Relaxed structures from a DFT study of perovskite SrHfO3; (110) film at 0% biaxial strain

They can include metastable forms, forms that only their symmetry keeps from distorting, and reference structures, such as a clean host or a free molecule. Many lattices were held, and may come from another functional. Learned potentials proposed many of the starting structures, and made any amorphous part.

A crystal, started in the perovskite structure (SrHfO3), loosely relaxed in PBEsol while clamped as a (110) film:
{"group": "Pnma", "cell": {"a": 5.774, "b": 8.143, "c": 5.758}, "sites": [["Hf", "4a", 0, 0, 0], ["O", "4c", 0.0172, 0.75, 0.0733], ["O", "8d", 0.2165, 0.5388, 0.7166], ["Sr", "4c", 0.0286, 0.25, 0.4937]]}

A crystal, started in the perovskite structure (SrHfO3), relaxed in PBEsol while clamped as a (110) film:
{"group": "P-1", "cell": {"a": 5.751, "b": 5.771, "c": 8.132, "alpha": 90.13, "beta": 90.15, "gamma": 90.06}, "sites": [["Hf", "1c", 0, 0.5, 0], ["Hf", "1d", 0.5, 0, 0], ["Hf", "1f", 0.5, 0, 0.5], ["Hf", "1g", 0, 0.5, 0.5], ["O", "2i", 0.0734, 0.4832, 0.7501], ["O", "2i", 0.216, 0.2159, 0.0385], ["O", "2i", 0.2162, 0.2162, 0.4614], ["O", "2i", 0.2838, 0.716, 0.4611], ["O", "2i", 0.2841, 0.7161, 0.039], ["O", "2i", 0.4266, 0.9825, 0.7499], ["Sr", "2i", 0.0064, 0.971, 0.2498], ["Sr", "2i", 0.4936, 0.4711, 0.2502]]}

A crystal, started in the perovskite structure (SrHfO3), relaxed in r2SCAN+rVV10 while clamped as a (110) film:
{"group": "P-1", "cell": {"a": 5.76, "b": 5.772, "c": 8.143, "alpha": 90.08, "beta": 90.1, "gamma": 90.05}, "sites": [["Hf", "1c", 0, 0.5, 0], ["Hf", "1d", 0.5, 0, 0], ["Hf", "1f", 0.5, 0, 0.5], ["Hf", "1g", 0, 0.5, 0.5], ["O", "2i", 0.07, 0.4854, 0.7501], ["O", "2i", 0.2171, 0.217, 0.0366], ["O", "2i", 0.2172, 0.2172, 0.4634], ["O", "2i", 0.2827, 0.7171, 0.4631], ["O", "2i", 0.2829, 0.7171, 0.0369], ["O", "2i", 0.43, 0.9848, 0.7499], ["Sr", "2i", 0.0054, 0.9739, 0.2499], ["Sr", "2i", 0.4945, 0.474, 0.2501]]}

A crystal, started in the perovskite structure (SrHfO3), relaxed in LDA while clamped as a (110) film:
{"group": "P-1", "cell": {"a": 5.702, "b": 5.723, "c": 8.061, "alpha": 90.14, "beta": 90.17, "gamma": 90.07}, "sites": [["Hf", "1c", 0, 0.5, 0], ["Hf", "1d", 0.5, 0, 0], ["Hf", "1f", 0.5, 0, 0.5], ["Hf", "1g", 0, 0.5, 0.5], ["O", "2i", 0.0761, 0.4819, 0.7501], ["O", "2i", 0.2145, 0.2145, 0.04], ["O", "2i", 0.2148, 0.2149, 0.46], ["O", "2i", 0.2851, 0.7146, 0.4595], ["O", "2i", 0.2855, 0.7147, 0.0405], ["O", "2i", 0.4239, 0.9811, 0.7499], ["Sr", "2i", 0.0069, 0.9687, 0.2498], ["Sr", "2i", 0.493, 0.4687, 0.2502]]}
